Relaxed crystal structures

Ti3Se4 (Cmm2), relaxed in r2SCAN:
{"group": "Cmm2", "cell": {"a": 7.729, "b": 10.26, "c": 3.644}, "sites": [["Ti", "2a", 0, 0, 0], ["Ti", "4c", 0.25, 0.25, 0.4396], ["Se", "4d", 0.2432, 0, 0.4804], ["Se", "4e", 0, 0.2567, 0.9552]]}

Ti3Se4 (Cmmm), no spin, relaxed in r2SCAN:
{"group": "Cmmm", "cell": {"a": 7.419, "b": 10.167, "c": 3.631}, "sites": [["Ti", "2a", 0, 0, 0], ["Ti", "4f", 0.25, 0.25, 0.5], ["Se", "4h", 0.2507, 0, 0.5], ["Se", "4i", 0, 0.2584, 0]]}

Hf3Se4 (Cmmm), relaxed in r2SCAN:
{"group": "Cmmm", "cell": {"a": 7.715, "b": 10.52, "c": 3.733}, "sites": [["Hf", "2a", 0, 0, 0], ["Hf", "4f", 0.25, 0.25, 0.5], ["Se", "4h", 0.2554, 0, 0.5], ["Se", "4i", 0, 0.263, 0]]}

Zr3Te4 (Cmmm), relaxed in r2SCAN:
{"group": "Cmmm", "cell": {"a": 8.379, "b": 11.461, "c": 4.043}, "sites": [["Zr", "2a", 0, 0, 0], ["Zr", "4f", 0.25, 0.25, 0.5], ["Te", "4h", 0.2577, 0, 0.5], ["Te", "4i", 0, 0.2617, 0]]}

Zr3S4 (Amm2), relaxed in r2SCAN:
{"group": "Amm2", "cell": {"a": 3.687, "b": 7.315, "c": 10.366}, "sites": [["Zr", "2a", 0, 0, 0.015], ["Zr", "4e", 0.5, 0.2292, 0.2341], ["S", "4e", 0.5, 0.2486, -0.0099], ["S", "2a", 0, 0, 0.266], ["S", "2a", 0, 0, 0.7501]]}
